Relaxed point defects in NaAsTe (R-3)

Each is one defect in a periodic cell, named by the atoms that it adds and removes. Nearby atoms may have rearranged, and its site needn't be the most stable one. Unless it was free, the lattice is the bulk crystal's, which may come from another functional.

One interstitial Te atom (As18Na18Te19, charge +1, atomic moments summing to 0.6 μB), relaxed in r2SCAN:
55
Lattice="5.8905 -10.2027 0 -5.8905 -10.2027 0 0 0 -14.285" pbc="T T T"
Te -0.089 -16.166 -13.812
Te 2.115 -12.516 -13.75
Te -1.866 -12.33 -13.804
As 4.165 -9.441 -13.553
As 0.139 -2.369 -13.477
As -4.148 -9.178 -13.321
Na 2.71 -5.66 -12.829
Na -2.927 -5.188 -12.664
Na 0.071 -9.89 -12.569
Na -3.64 -11.885 -11.045
Na 3.417 -11.128 -10.973
Na 0.257 -17.794 -10.883
As -0.299 -4.791 -10.412
As -1.688 -8.096 -10.223
As 1.895 -7.742 -10.204
Te -2.25 -14.583 -10.01
Te 1.756 -15.24 -9.788
Te 0.459 -11.231 -9.79
Te -0.416 -2.506 -9.215
Te -3.588 -9.367 -9.018
As 1.592 -5.613 -9.019
Te 3.95 -8.629 -8.886
As -1.86 -5.988 -8.94
As 0.203 -8.857 -8.821
Na -2.147 -12.056 -7.989
Na 2.565 -12.598 -7.932
Na -0.459 -16.288 -7.801
Na 0.339 -4.222 -6.484
Na 1.949 -8.355 -6.262
Na -2.589 -7.849 -6.342
As 1.715 -14.358 -5.465
As -1.842 -14.8 -5.357
Te -4.147 -11.782 -5.371
As -0.407 -11.486 -5.437
Te 3.424 -10.985 -5.235
Te 0.347 -17.934 -5.097
Te -2 -5.121 -4.438
Te -0.603 -9.203 -4.247
Te 2.155 -5.898 -4.174
As 0.123 -15.597 -4.062
As -2.072 -12.695 -4.098
As 1.508 -12.31 -4.122
Na -0.52 -2.475 -3.425
Na -3.618 -9.394 -3.192
Na 3.683 -8.553 -3.162
Na -1.925 -14.763 -1.694
Na 1.918 -14.712 -1.721
Na 0.249 -10.838 -1.585
Te -1.211 -5.947 -1.116
Te 0.935 -4.056 -1.031
As 0.04 -18.519 -0.581
As 4.262 -11.536 -0.571
As -4.068 -11.234 -0.39
Te -2.01 -8.601 -0.406
Te 2.09 -8.356 -0.366

One interstitial Te atom (As18Na18Te19, charge -1, atomic moments summing to 0.6 μB), relaxed in r2SCAN:
55
Lattice="5.8905 -10.2027 0 -5.8905 -10.2027 0 0 0 -14.285" pbc="T T T"
Te 2.337 -12.806 -13.809
Te -1.875 -11.925 -13.763
As 3.978 -9.448 -13.658
As 0.293 -2.114 -13.661
As -4.269 -8.921 -13.629
Te -0.625 -16.171 -13.497
Na 2.162 -5.928 -12.903
Na -0.316 -9.385 -12.738
Na -2.34 -5.308 -12.646
Na 3.459 -11.163 -11.081
Na -3.675 -11.831 -11.03
Na 0.321 -17.838 -10.919
As -0.254 -4.743 -10.473
As 1.901 -7.578 -10.391
As -1.635 -7.964 -10.325
Te -2.201 -14.46 -10.001
Te 0.487 -11.107 -10.037
Te 1.797 -15.211 -9.885
Te -0.368 -2.414 -9.16
As 1.625 -5.536 -9.104
Te -3.507 -9.333 -9.004
As 0.277 -8.746 -9.008
Te 3.909 -8.63 -8.989
As -1.808 -5.922 -9.006
Na 2.501 -12.595 -7.983
Na -1.944 -11.973 -7.965
Na -0.423 -16.298 -7.825
Te -5.854 -10.226 -7.153
Na 0.501 -4.142 -6.5
Na 2.019 -8.479 -6.342
Na -2.435 -7.868 -6.338
As 1.876 -14.529 -5.307
Te -3.838 -11.822 -5.318
As -0.208 -11.701 -5.291
Te 3.574 -11.116 -5.309
As -1.543 -14.912 -5.197
Te 0.434 -18.03 -5.149
Te -1.714 -5.239 -4.455
Te -0.419 -9.336 -4.274
Te 2.273 -5.979 -4.302
As 1.71 -12.488 -3.985
As -1.828 -12.873 -3.908
As 0.335 -15.708 -3.825
Na -0.27 -2.598 -3.397
Na 3.722 -8.622 -3.265
Na -3.395 -9.283 -3.238
Na 2.491 -15.103 -1.706
Na 0.327 -11.099 -1.588
Na -2.211 -14.547 -1.408
Te 0.567 -4.276 -0.774
As 4.257 -11.508 -0.685
As -3.989 -10.982 -0.657
As -0.309 -18.303 -0.645
Te 1.858 -8.53 -0.562
Te -2.335 -7.646 -0.501

Na in place of one Te atom (As18Na19Te17, charge -1), relaxed in r2SCAN:
54
Lattice="5.8905 -10.2027 0 -5.8905 -10.2027 0 0 0 -14.285" pbc="T T T"
Te -0.37 -15.998 -14.004
Te -1.863 -11.9 -13.871
Te 2.162 -12.469 -13.663
As 4.159 -9.242 -13.58
As 0.168 -1.891 -13.435
Na 2.489 -5.868 -12.767
Na 0.237 -9.853 -12.584
Na -2.185 -4.711 -12.572
Na 0.54 -17.989 -11.434
Na -3.684 -11.788 -11.158
Na 3.668 -11.096 -10.923
As -1.597 -8.132 -10.159
As 1.92 -7.672 -10.155
Te -2.332 -14.47 -10.097
As -0.293 -4.765 -10.137
Te 1.855 -15.336 -10.042
Te 0.591 -11.217 -9.78
Te -3.563 -9.419 -9.085
Te 4.108 -8.537 -9.062
As -1.921 -6.07 -8.851
As 1.678 -5.572 -8.889
Te -0.51 -2.555 -8.825
As 0.305 -8.873 -8.745
Na -0.362 -16.166 -7.999
Na -2.153 -12.093 -7.933
Na 2.412 -12.752 -7.783
Na 2.183 -8.528 -6.245
Na -2.412 -7.743 -6.166
Na 0.218 -4.321 -6.158
Te 0.42 -17.977 -5.401
As -1.769 -14.913 -5.449
As -0.355 -11.65 -5.396
As 1.793 -14.477 -5.336
Te -4.122 -11.934 -5.223
Te 3.54 -11.162 -5.088
Te 2.173 -6.054 -4.284
As 0.114 -15.752 -4.115
As -1.98 -12.9 -4.087
As 1.52 -12.432 -4.053
Te -0.571 -9.21 -4.076
Te -1.966 -5.325 -3.983
Na -3.709 -9.381 -3.31
Na 3.636 -8.6 -3.134
Na -0.349 -2.756 -3.029
Na 1.728 -14.645 -1.668
Na -2.674 -14.718 -1.568
Na 0.358 -10.851 -1.602
Na -1.21 -7.291 -1.537
As -0.242 -18.322 -0.893
As -4.076 -11.08 -0.719
As 4.219 -11.312 -0.525
Te 1.782 -8.226 -0.52
Te 0.272 -4.4 -0.269
As -3.913 -8.734 -0.063

As in place of one Te atom (As19Na18Te17, charge +1), relaxed in r2SCAN:
54
Lattice="5.8905 -10.2027 0 -5.8905 -10.2027 0 0 0 -14.285" pbc="T T T"
Te -0.376 -16.041 -13.884
Te 2.345 -12.68 -13.767
Te -1.734 -12.065 -13.808
As 4.078 -9.361 -13.574
As 0.308 -2.053 -13.493
Na -0.195 -9.529 -12.664
Na 2.51 -5.799 -12.709
Na -2.178 -5.081 -12.622
Na 0.257 -17.618 -11.133
Na -3.669 -11.908 -11.081
Na 3.431 -11.213 -10.976
As -1.649 -7.998 -10.238
As 1.88 -7.659 -10.192
As -0.255 -4.708 -10.216
Te 1.836 -15.163 -9.95
Te -2.262 -14.516 -10.001
Te 0.444 -11.166 -9.906
Te -3.657 -9.307 -9.293
Te 4.033 -8.588 -9.078
Te -0.456 -2.451 -8.992
As -1.905 -5.952 -8.89
As 1.655 -5.575 -8.905
As 0.212 -8.843 -8.833
Na -2.175 -11.965 -7.988
Na -0.353 -16.243 -7.913
Na 2.441 -12.618 -7.887
Na 2.188 -8.395 -6.372
Na 0.274 -4.208 -6.357
Na -2.488 -7.745 -6.339
As -0.337 -11.508 -5.35
As -1.686 -14.84 -5.333
As 1.825 -14.438 -5.303
Te -4.081 -11.855 -5.306
Te 0.403 -17.929 -5.24
Te 3.535 -11.088 -5.202
Te 2.207 -5.928 -4.302
Te -0.594 -9.205 -4.2
Te -1.896 -5.211 -4.237
As 0.199 -15.689 -3.964
As -1.995 -12.762 -4.049
As 1.6 -12.336 -4.033
Na -3.611 -9.382 -3.37
Na 3.665 -8.564 -3.28
Na -0.338 -2.687 -3.197
Na -2.458 -14.677 -1.6
Na 0.376 -10.926 -1.575
Na 2.294 -15.276 -1.485
As -0.359 -18.295 -0.798
As -3.881 -11.291 -0.701
As 4.323 -11.433 -0.584
Te 1.969 -8.407 -0.476
As -2.126 -7.711 -0.372
Te 0.472 -4.344 -0.388
As -3.977 -8.904 -0.023

Te in place of one Na atom (As18Na17Te19, charge +1), loosely relaxed in r2SCAN:
54
Lattice="5.8905 -10.2027 0 -5.8905 -10.2027 0 0 0 -14.285" pbc="T T T"
Te -0.413 -16.138 -13.926
Te -1.78 -11.974 -13.893
As -4.21 -9.002 -13.724
As 3.912 -9.309 -13.468
As 0.376 -2.066 -13.423
Na -0.455 -9.147 -13.135
Na -1.786 -5.658 -12.777
Na 2.583 -5.799 -12.742
Te 2.829 -13.04 -12.55
Na -3.475 -11.798 -11.195
Na 0.293 -17.659 -11.097
Te 0.68 -10.796 -10.845
Te 3.554 -11.227 -10.355
As -1.539 -7.901 -10.369
As 0.024 -4.613 -10.264
As 2.054 -7.545 -10.194
Te -2.065 -14.477 -9.967
Te 1.934 -15.136 -9.877
Te -3.471 -9.24 -9.291
As 0.317 -8.863 -9.092
As -1.693 -5.85 -8.973
Te 3.993 -8.548 -8.798
As 1.823 -5.505 -8.836
Te 0.084 -2.463 -8.832
Na -0.255 -16.064 -7.85
Na 2.759 -12.782 -7.829
Na -2.641 -12.069 -7.825
Na -2.631 -7.678 -6.544
Na 2.005 -8.49 -6.222
Na 0.305 -4.369 -6.154
As -0.413 -11.613 -5.617
Te 0.334 -17.947 -5.376
As -1.859 -14.867 -5.398
As 1.772 -14.446 -5.399
Te -4.291 -11.881 -5.084
Te 3.503 -11.149 -5.141
Te -0.691 -9.234 -4.672
Te 2.199 -6.005 -4.174
Te -2.027 -5.231 -4.229
As 0.093 -15.698 -4.129
As -2.025 -12.754 -4.141
As 1.452 -12.361 -4.135
Na -3.634 -9.238 -3.37
Na 3.837 -8.602 -3.252
Na -0.523 -2.752 -2.958
Na -0.08 -10.561 -1.888
Na 1.943 -15.408 -1.633
Na -2.486 -14.623 -1.561
Te -2.396 -7.745 -0.801
As -0.31 -18.504 -0.715
As -3.993 -11.103 -0.679
Te 1.934 -8.447 -0.665
Te 0.478 -4.364 -0.337
As 4.097 -11.593 -0.115

Te in place of one Na atom (As18Na17Te19, charge -1), loosely relaxed in r2SCAN:
54
Lattice="5.8905 -10.2027 0 -5.8905 -10.2027 0 0 0 -14.285" pbc="T T T"
Te 2.263 -12.525 -14.182
Te -1.831 -11.906 -14.037
Te -0.384 -15.968 -13.675
As -4.19 -8.941 -13.74
As 4.087 -9.235 -13.623
As 0.284 -1.941 -13.523
Na -0.23 -9.418 -12.726
Na 2.426 -5.767 -12.643
Na -2.397 -5.13 -12.553
Te 3.808 -12.434 -11.511
Na -3.286 -11.706 -11.192
Na 0.179 -17.78 -11.013
As -0.108 -4.845 -10.276
Te 0.06 -11.184 -10.091
As -1.751 -7.942 -10.074
As 1.835 -7.855 -10.075
Te -2.216 -14.726 -9.852
Te 1.698 -15.239 -9.643
Te -0.066 -2.448 -9.353
Te -3.711 -9.233 -8.979
Te 3.925 -8.819 -8.893
As 0.063 -8.97 -8.779
As -1.868 -5.823 -8.801
As 1.664 -5.771 -8.785
Na 2.689 -11.991 -8.525
Na -2.266 -12.052 -7.999
Na -0.358 -16.561 -7.744
Na -2.557 -7.729 -6.354
Na 2.056 -8.395 -6.272
Na 0.299 -4.334 -6.316
As -0.331 -11.583 -5.54
As 1.857 -14.461 -5.406
Te -4.138 -11.895 -5.368
As -1.686 -14.893 -5.35
Te 3.523 -11.096 -5.33
Te 0.47 -17.974 -4.993
Te -0.527 -9.244 -4.457
As -1.997 -12.758 -4.161
As 1.592 -12.351 -4.167
Te 2.279 -5.955 -4.179
Te -1.893 -5.187 -4.232
As 0.241 -15.615 -3.957
Na 3.798 -8.648 -3.161
Na -0.307 -2.66 -3.151
Na -3.313 -9.029 -3.061
Na 0.264 -10.631 -1.714
Na 2.234 -15.244 -1.54
Na -2.478 -14.606 -1.458
As -3.988 -10.947 -0.865
As -0.201 -18.182 -0.717
As 4.394 -11.26 -0.718
Te 1.933 -8.267 -0.456
Te 0.433 -4.273 -0.364
Te -2.182 -7.559 -0.335

Te in place of one Na atom (As18Na17Te19, charge -3), relaxed in r2SCAN:
54
Lattice="5.8905 -10.2027 0 -5.8905 -10.2027 0 0 0 -14.285" pbc="T T T"
Te 2.19 -12.67 -14.106
Te -1.883 -11.845 -13.971
As -4.266 -8.895 -13.757
Te -0.579 -16.033 -13.709
As 3.965 -9.301 -13.575
As 0.353 -2.003 -13.49
Na -0.322 -9.29 -12.66
Na 2.195 -5.886 -12.596
Na -2.205 -4.89 -12.508
Te 4.286 -12.166 -11.083
Na 0.193 -17.883 -10.969
Na -3.427 -11.855 -11.042
As 0.004 -4.945 -10.339
Te 0.126 -11.164 -10.071
As -1.745 -7.921 -10.148
As 1.94 -7.792 -10.103
Te 1.779 -15.226 -9.771
Te -2.179 -14.672 -9.84
Te -3.703 -9.349 -9.041
As 0.109 -8.879 -8.872
As -1.757 -5.835 -8.917
Te 3.969 -8.912 -8.836
As 1.679 -5.775 -8.815
Te 0.042 -2.027 -8.804
Na 2.729 -11.946 -8.463
Na -2.306 -11.985 -8.027
Na -0.317 -16.597 -7.87
Na -2.486 -7.77 -6.515
Na 0.177 -4.244 -6.499
Na 2.038 -8.362 -6.41
As -0.334 -11.601 -5.543
As -1.664 -14.927 -5.39
As 1.864 -14.464 -5.421
Te -4.128 -11.875 -5.32
Te 3.513 -11.073 -5.304
Te 0.5 -17.992 -5.089
Te -0.532 -9.274 -4.425
Te -1.869 -5.168 -4.261
As -1.976 -12.813 -4.169
As 1.579 -12.367 -4.163
Te 2.279 -5.967 -4.229
As 0.253 -15.649 -3.991
Na 3.75 -8.646 -3.238
Na -3.353 -9.112 -3.141
Na -0.363 -2.581 -3.14
Na 0.327 -10.867 -1.688
Na 2.172 -15.216 -1.569
Na -2.476 -14.541 -1.475
As -4.025 -10.919 -0.846
As -0.343 -18.256 -0.72
As 4.315 -11.389 -0.562
Te 1.854 -8.374 -0.544
Te 0.446 -4.295 -0.464
Te -2.292 -7.5 -0.408

Te in place of one Na atom (As18Na17Te19, charge -2, atomic moments summing to 0.5 μB), loosely relaxed in r2SCAN:
54
Lattice="5.8905 -10.2027 0 -5.8905 -10.2027 0 0 0 -14.285" pbc="T T T"
Te 2.244 -12.626 -14.021
Te -1.868 -11.878 -14.026
Te -0.533 -16.03 -13.663
As -4.263 -8.927 -13.745
As 3.997 -9.297 -13.601
As 0.311 -1.977 -13.506
Na -0.333 -9.331 -12.738
Na 2.286 -5.852 -12.623
Na -2.228 -5.086 -12.516
Te 3.985 -12.392 -11.321
Na -3.273 -11.714 -11.134
Na 0.206 -17.807 -10.985
As -0.013 -4.799 -10.24
Te 0.081 -11.134 -10.136
As -1.724 -7.863 -10.138
As 1.876 -7.784 -10.121
Te -2.159 -14.686 -9.833
Te 1.732 -15.199 -9.671
Te 0.045 -2.286 -9.185
Te -3.692 -9.239 -9.005
As 0.087 -8.886 -8.866
Te 3.941 -8.874 -8.894
As -1.806 -5.793 -8.839
As 1.722 -5.773 -8.766
Na 2.684 -11.956 -8.516
Na -2.227 -11.986 -8.009
Na -0.322 -16.616 -7.802
Na -2.513 -7.751 -6.404
Na 0.253 -4.279 -6.361
Na 2.028 -8.372 -6.348
As -0.321 -11.606 -5.511
As -1.666 -14.909 -5.353
As 1.855 -14.474 -5.4
Te -4.099 -11.877 -5.365
Te 3.515 -11.086 -5.362
Te 0.485 -17.984 -5.038
Te -0.512 -9.265 -4.421
As 1.607 -12.37 -4.161
Te 2.266 -5.956 -4.209
Te -1.885 -5.183 -4.222
As -1.976 -12.795 -4.138
As 0.244 -15.631 -3.952
Na 3.77 -8.63 -3.239
Na -0.349 -2.6 -3.192
Na -3.33 -9.095 -3.129
Na 0.323 -10.818 -1.709
Na 2.152 -15.206 -1.506
Na -2.504 -14.608 -1.457
As -4.028 -10.936 -0.862
As -0.313 -18.236 -0.713
As 4.332 -11.356 -0.632
Te 1.874 -8.36 -0.527
Te -2.288 -7.524 -0.378
Te 0.419 -4.288 -0.42

Te in place of one As atom (As17Na18Te19, charge +1), loosely relaxed in r2SCAN:
54
Lattice="5.8905 -10.2027 0 -5.8905 -10.2027 0 0 0 -14.285" pbc="T T T"
Te -0.479 -16.012 -13.841
Te 2.328 -12.723 -13.78
Te -1.715 -12.056 -13.778
Te -4.09 -8.913 -13.676
As 3.999 -9.403 -13.468
As 0.287 -2.164 -13.458
Na 2.423 -5.736 -12.73
Na -0.161 -9.504 -12.62
Na -2.203 -5.158 -12.626
Na 0.145 -17.552 -11.007
Na -3.651 -11.873 -11.002
Na 3.392 -11.254 -10.938
As -1.69 -8.038 -10.201
As 1.87 -7.678 -10.164
As -0.246 -4.739 -10.246
Te 1.829 -15.168 -9.951
Te -2.265 -14.537 -9.991
Te 0.41 -11.174 -9.921
Te -3.665 -9.298 -9.116
Te 3.998 -8.613 -9.005
Te -0.45 -2.475 -9.038
As -1.901 -5.957 -8.903
As 1.642 -5.585 -8.899
As 0.189 -8.859 -8.817
Na -2.188 -11.971 -7.954
Na 2.427 -12.644 -7.913
Na -0.317 -16.283 -7.842
Na 2.086 -8.424 -6.338
Na -2.456 -7.805 -6.348
Na 0.308 -4.16 -6.349
As -0.257 -11.556 -5.469
As -1.676 -14.86 -5.357
As 1.879 -14.474 -5.384
Te -4.039 -11.802 -5.268
Te 3.581 -11.088 -5.276
Te 0.471 -17.965 -5.111
Te -0.456 -9.265 -4.298
Te 2.239 -5.93 -4.279
Te -1.859 -5.202 -4.273
As -1.916 -12.746 -4.113
As 1.654 -12.371 -4.13
As 0.241 -15.655 -3.992
Na -3.392 -9.266 -3.255
Na 3.737 -8.59 -3.324
Na -0.378 -2.6 -3.273
Na -2.321 -14.611 -1.666
Na 2.195 -15.163 -1.585
Na 0.373 -10.938 -1.636
As -0.467 -18.309 -0.68
Te 0.578 -4.271 -0.654
As -3.926 -11.329 -0.621
As 4.324 -11.44 -0.524
Te 1.991 -8.408 -0.494
Te -2.002 -7.581 -0.483

Te in place of one As atom (As17Na18Te19, charge -1), relaxed in r2SCAN:
54
Lattice="5.8905 -10.2027 0 -5.8905 -10.2027 0 0 0 -14.285" pbc="T T T"
Te -0.45 -16.067 -13.984
Te -1.741 -12.063 -13.843
Te 2.287 -12.79 -13.737
As 4.12 -9.403 -13.322
As 0.359 -2.057 -13.206
Na -0.382 -9.424 -12.778
Na 2.502 -5.807 -12.749
Na -2.068 -5.079 -12.643
Na 0.309 -17.937 -11.294
Na -3.459 -11.788 -11.134
Na 3.551 -11.231 -10.971
As -1.67 -8.092 -10.168
As 1.858 -7.624 -10.153
Te 1.812 -15.34 -10.062
Te 0.473 -11.144 -10.114
As -0.341 -4.74 -10.096
Te -2.355 -14.505 -9.976
Te -3.63 -9.41 -9.116
Te 3.996 -8.576 -9.025
As 0.238 -8.913 -8.834
As -1.983 -6.057 -8.835
As 1.602 -5.574 -8.816
Te -0.63 -2.548 -8.769
Na -0.356 -16.255 -7.972
Na 2.222 -12.617 -7.949
Na -2.218 -12.07 -7.889
Na 2.167 -8.372 -6.277
Na -2.418 -7.756 -6.181
Na 0.189 -4.185 -6.157
As -1.765 -14.808 -5.474
As 1.832 -14.356 -5.518
As -0.325 -11.456 -5.547
Te 0.407 -17.9 -5.306
Te -4.159 -11.8 -5.198
Te 3.57 -11.013 -5.135
Te 2.206 -5.867 -4.261
As 0.192 -15.588 -4.174
As -1.928 -12.713 -4.188
As 1.532 -12.32 -4.205
Te -2.059 -5.199 -4.158
Te -0.503 -9.217 -3.981
Na -3.574 -9.289 -3.328
Na 3.488 -8.531 -3.125
Na -0.428 -2.667 -3.011
Na -2.565 -14.602 -1.603
Na 2.134 -15.286 -1.539
Na 0.488 -10.988 -1.546
Te -0.696 -7.14 -1.475
As -0.516 -18.438 -0.739
As -4.053 -11.426 -0.628
Te 0.329 -4.447 -0.352
As 4.381 -11.472 -0.28
Te -3.809 -8.75 -0.255
Te 1.898 -8.397 -0.309
